Relaxed structures: C2/m SrBi2O4(100) on P63mc BeO(10-10)

3 cells of SrBi2O4(100) on 7 of BeO(10-10), with [010] along [0001]; the film is strained by +3.9% and +0.7% in the plane and −1.5% along its normal. The learned potential PET-MAD placed the film on the substrate, for up to three pairs of terminations. DFT then relaxed up to 6 Å on each side of the interface, with the rest of the substrate held and the rest of the film rigid, and the same atoms of each slab alone.

The interface (98 Be, 24 Bi, 146 O and 12 Sr atoms), relaxed in r2SCAN+rVV10:
280
Lattice="0 4.3662 0 -18.8208 0 0 0 0 46.08" pbc="T T F"
O -16.133 2.743 6.501
O -13.445 2.743 6.501
O -10.756 2.743 6.501
O -8.067 2.743 6.501
O -5.379 2.743 6.501
O -2.69 2.743 6.501
O -0.001 2.743 6.501
Be -16.134 4.226 6.723
Be -13.445 4.226 6.723
Be -10.756 4.226 6.723
Be -8.068 4.226 6.723
Be -5.379 4.226 6.723
Be -2.69 4.226 6.723
Be -0.002 4.226 6.723
Be -17.477 2.197 7.135
Be -14.789 2.197 7.135
Be -12.1 2.197 7.135
Be -9.411 2.197 7.135
Be -6.723 2.197 7.135
Be -4.034 2.197 7.135
Be -1.345 2.197 7.135
O -17.478 0.538 7.201
O -14.79 0.538 7.201
O -12.101 0.538 7.201
O -9.412 0.538 7.201
O -6.724 0.538 7.201
O -4.035 0.538 7.201
O -1.346 0.538 7.201
O -17.478 2.722 8.793
O -14.789 2.722 8.793
O -12.1 2.722 8.793
O -9.412 2.722 8.793
O -6.723 2.722 8.793
O -4.034 2.722 8.793
O -1.345 2.722 8.793
Be -17.477 4.351 8.824
Be -14.788 4.351 8.824
Be -12.099 4.351 8.824
Be -9.41 4.351 8.824
Be -6.722 4.351 8.824
Be -4.033 4.351 8.824
Be -1.344 4.351 8.824
Be -16.133 2.193 9.545
Be -13.444 2.193 9.545
Be -10.755 2.193 9.545
Be -8.066 2.193 9.545
Be -5.378 2.193 9.545
Be -2.689 2.193 9.545
Be -0.001 2.193 9.545
O -16.132 0.537 9.551
O -13.444 0.537 9.551
O -10.755 0.537 9.551
O -8.066 0.537 9.551
O -5.377 0.537 9.551
O -2.689 0.537 9.551
O 0 0.537 9.551
Be -16.132 0 11.106
Be -13.444 0 11.106
Be -10.755 0 11.106
Be -8.066 0 11.106
Be -5.377 0 11.106
Be -2.689 0 11.106
Be 0 0 11.106
O -16.132 2.716 11.106
O -13.444 2.716 11.106
O -10.755 2.716 11.106
O -8.066 2.716 11.106
O -5.377 2.716 11.106
O -2.689 2.716 11.106
O 0 2.716 11.106
O -17.477 0.533 11.882
O -14.788 0.533 11.882
O -12.099 0.533 11.882
O -9.41 0.533 11.882
O -6.722 0.533 11.882
O -4.033 0.533 11.882
O -1.344 0.533 11.882
Be -17.477 2.183 11.882
Be -14.788 2.183 11.882
Be -12.099 2.183 11.882
Be -9.41 2.183 11.882
Be -6.722 2.183 11.882
Be -4.033 2.183 11.882
Be -1.344 2.183 11.882
Be -17.477 0 13.434
Be -14.788 0 13.434
Be -12.099 0 13.434
Be -9.41 0 13.434
Be -6.722 0 13.434
Be -4.033 0 13.434
Be -1.344 0 13.434
O -17.477 2.716 13.434
O -14.788 2.716 13.434
O -12.099 2.716 13.434
O -9.41 2.716 13.434
O -6.722 2.716 13.434
O -4.033 2.716 13.434
O -1.344 2.716 13.434
O -16.132 0.533 14.211
O -13.443 0.533 14.211
O -10.755 0.533 14.211
O -8.066 0.533 14.211
O -5.377 0.533 14.211
O -2.689 0.533 14.211
O 0 0.533 14.211
Be -16.132 2.183 14.211
Be -13.443 2.183 14.211
Be -10.755 2.183 14.211
Be -8.066 2.183 14.211
Be -5.377 2.183 14.211
Be -2.689 2.183 14.211
Be 0 2.183 14.211
Be -16.132 0 15.763
Be -13.443 0 15.763
Be -10.755 0 15.763
Be -8.066 0 15.763
Be -5.377 0 15.763
Be -2.689 0 15.763
Be 0 0 15.763
O -16.132 2.716 15.763
O -13.443 2.716 15.763
O -10.755 2.716 15.763
O -8.066 2.716 15.763
O -5.377 2.716 15.763
O -2.689 2.716 15.763
O 0 2.716 15.763
O -17.477 0.533 16.539
O -14.788 0.533 16.539
O -12.099 0.533 16.539
O -9.41 0.533 16.539
O -6.722 0.533 16.539
O -4.033 0.533 16.539
O -1.344 0.533 16.539
Be -17.477 2.183 16.539
Be -14.788 2.183 16.539
Be -12.099 2.183 16.539
Be -9.41 2.183 16.539
Be -6.722 2.183 16.539
Be -4.033 2.183 16.539
Be -1.344 2.183 16.539
Be -17.464 0.011 18.105
Be -14.789 0.008 18.117
Be -12.103 0.01 18.109
Be -9.418 0.008 18.105
Be -6.723 0.009 18.093
Be -4.03 0.01 18.091
Be -1.333 0.008 18.089
O -17.471 2.722 18.096
O -14.788 2.715 18.12
O -12.1 2.721 18.1
O -9.41 2.715 18.106
O -6.719 2.719 18.089
O -4.033 2.719 18.087
O -1.336 2.719 18.086
O -5.377 0.537 18.843
O -2.684 0.539 18.837
O -0.001 0.54 18.843
Be -18.791 2.177 18.849
Be -8.058 2.17 18.822
Be -5.381 2.169 18.817
Be -2.678 2.171 18.794
O -16.134 0.537 18.873
O -13.441 0.538 18.87
O -10.755 0.536 18.862
O -8.058 0.536 18.853
Be -16.151 2.175 18.883
Be -13.424 2.178 18.879
Be -10.783 2.173 18.868
Be -18.812 0.016 20.446
O -5.365 2.72 20.429
O -2.686 2.725 20.405
O -0.018 2.728 20.43
Be -16.151 0.013 20.526
Be -13.435 0.015 20.494
Be -10.759 0.011 20.499
Be -8.052 0.013 20.487
Be -5.366 0.012 20.475
Be -2.684 0.016 20.47
O -16.154 2.719 20.5
O -13.432 2.723 20.491
O -10.743 2.718 20.464
O -8.032 2.718 20.452
Be -9.395 2.044 20.875
Be -4.02 2.045 20.883
Be -14.788 2.058 20.913
Be -1.342 2.056 20.87
Be -6.689 2.069 21.006
O -17.507 0.547 21.149
O -9.389 0.558 21.135
O -6.701 0.558 21.143
O -4.024 0.559 21.107
O -1.352 0.573 21.132
O -12.091 0.549 21.167
O -14.785 0.567 21.172
Be -17.542 2.122 21.288
Be -12.082 2.13 21.31
O -17.763 2.45 22.959
O -11.992 2.462 23.008
Bi -18.563 0.254 23.642
Bi -9.822 2.519 23.637
O -6.037 2.47 23.643
Bi -12.673 0.267 23.729
Bi -3.869 2.49 23.737
Bi -15.718 2.482 23.77
O -10.553 0.283 24.007
Bi -6.673 0.289 24.027
O -16.461 0.27 24.072
O -4.523 0.292 24.124
O -9.451 2.478 25.608
O -3.215 2.479 25.642
O -0.169 0.284 25.688
O -12.832 0.281 25.812
O -15.696 2.464 25.768
O -6.674 0.298 26.064
Sr -16.739 0.289 26.743
Sr -10.481 0.296 26.697
Sr -4.261 0.296 26.757
Sr -1.165 2.482 27.042
Sr -13.692 2.478 27.165
Sr -7.473 2.482 27.19
O -17.63 2.47 27.81
O -11.296 2.473 27.804
O -5.062 2.475 27.815
O -14.802 0.306 28.305
O -8.529 0.306 28.305
O -2.255 0.306 28.305
Bi -17.529 2.463 29.81
Bi -11.255 2.463 29.81
Bi -4.982 2.463 29.81
O -18.206 0.288 29.915
O -11.933 0.288 29.915
O -5.659 0.288 29.915
O -13.421 2.481 29.931
O -7.147 2.481 29.931
O -0.874 2.481 29.931
Bi -14.066 0.305 30.209
Bi -7.793 0.305 30.209
Bi -1.519 0.305 30.209
Bi -17.103 0.29 33.07
Bi -10.83 0.29 33.07
Bi -4.556 0.29 33.07
O -17.75 2.476 33.346
O -11.476 2.476 33.346
O -5.203 2.476 33.346
O -12.963 0.305 33.363
O -6.69 0.305 33.363
O -0.416 0.305 33.363
Bi -13.641 2.502 33.465
Bi -7.368 2.502 33.465
Bi -1.094 2.502 33.465
O -16.37 0.291 34.974
O -10.096 0.291 34.974
O -3.822 0.291 34.974
O -13.609 2.495 35.478
O -7.336 2.495 35.478
O -1.062 2.495 35.478
Sr -17.468 2.485 36.146
Sr -11.194 2.485 36.146
Sr -4.92 2.485 36.146
Sr -14.442 0.305 36.562
Sr -8.168 0.305 36.562
Sr -1.895 0.305 36.562
O -18.284 0.304 37.254
O -12.01 0.304 37.254
O -5.736 0.304 37.254
O -15.539 2.487 37.7
O -9.265 2.487 37.7
O -2.991 2.487 37.7
Bi -18.328 0.306 39.265
O -14.212 0.306 39.323
Bi -12.054 0.306 39.265
O -7.938 0.306 39.323
Bi -5.78 0.306 39.265
O -1.665 0.306 39.323
O -12.723 2.489 39.309
O -6.449 2.489 39.309
O -0.175 2.489 39.309
Bi -14.845 2.488 39.599
Bi -8.572 2.488 39.599
Bi -2.298 2.488 39.599

The strained slab of C2/m SrBi2O4(100) alone (24 Bi, 48 O and 12 Sr atoms), relaxed in r2SCAN+rVV10:
84
Lattice="0 4.3662 0 -18.8208 0 0 0 0 30.24" pbc="T T F"
Bi -16.308 2.506 7.152
Bi -10.034 2.506 7.152
Bi -3.761 2.505 7.152
O -16.93 0.323 7.453
Bi -12.815 0.323 7.513
O -10.657 0.323 7.453
Bi -6.541 0.323 7.513
O -4.383 0.322 7.453
Bi -0.267 0.323 7.513
O -18.419 2.506 7.475
O -12.145 2.506 7.475
O -5.872 2.506 7.475
O -15.587 2.506 9.039
O -9.313 2.506 9.039
O -3.04 2.506 9.039
O -12.853 0.324 9.517
O -6.579 0.324 9.517
O -0.305 0.324 9.517
Sr -16.692 0.321 10.193
Sr -10.418 0.321 10.193
Sr -4.144 0.321 10.193
Sr -13.666 2.509 10.623
Sr -7.393 2.509 10.623
Sr -1.119 2.509 10.623
O -17.519 2.502 11.283
O -11.245 2.502 11.283
O -4.972 2.502 11.283
O -14.768 0.335 11.784
O -8.494 0.335 11.784
O -2.221 0.335 11.784
Bi -17.494 2.493 13.29
Bi -11.221 2.493 13.29
Bi -4.947 2.493 13.29
O -18.172 0.317 13.395
O -11.898 0.317 13.395
O -5.625 0.317 13.395
O -13.386 2.51 13.411
O -7.113 2.51 13.411
O -0.839 2.51 13.411
Bi -14.032 0.335 13.688
Bi -7.758 0.335 13.688
Bi -1.485 0.335 13.688
Bi -17.069 0.32 16.549
Bi -10.795 0.32 16.549
Bi -4.522 0.32 16.549
O -12.929 0.335 16.842
O -6.655 0.335 16.842
O -0.382 0.335 16.842
O -17.716 2.506 16.826
O -11.442 2.506 16.826
O -5.168 2.506 16.826
Bi -13.607 2.532 16.944
Bi -7.333 2.532 16.944
Bi -1.06 2.532 16.944
O -16.335 0.321 18.453
O -10.062 0.321 18.453
O -3.788 0.321 18.453
O -13.575 2.524 18.958
O -7.301 2.524 18.958
O -1.028 2.524 18.958
Sr -17.433 2.514 19.625
Sr -11.16 2.514 19.625
Sr -4.886 2.514 19.625
Sr -14.407 0.335 20.042
Sr -8.134 0.335 20.042
Sr -1.86 0.335 20.042
O -18.249 0.333 20.734
O -11.975 0.333 20.734
O -5.702 0.333 20.734
O -15.504 2.516 21.179
O -9.231 2.516 21.179
O -2.957 2.516 21.179
Bi -18.293 0.336 22.744
Bi -12.02 0.336 22.744
Bi -5.746 0.336 22.744
O -14.177 0.335 22.802
O -7.904 0.335 22.802
O -1.63 0.335 22.802
O -12.688 2.519 22.788
O -6.415 2.519 22.788
O -0.141 2.519 22.788
Bi -14.811 2.518 23.079
Bi -8.537 2.518 23.079
Bi -2.264 2.518 23.079
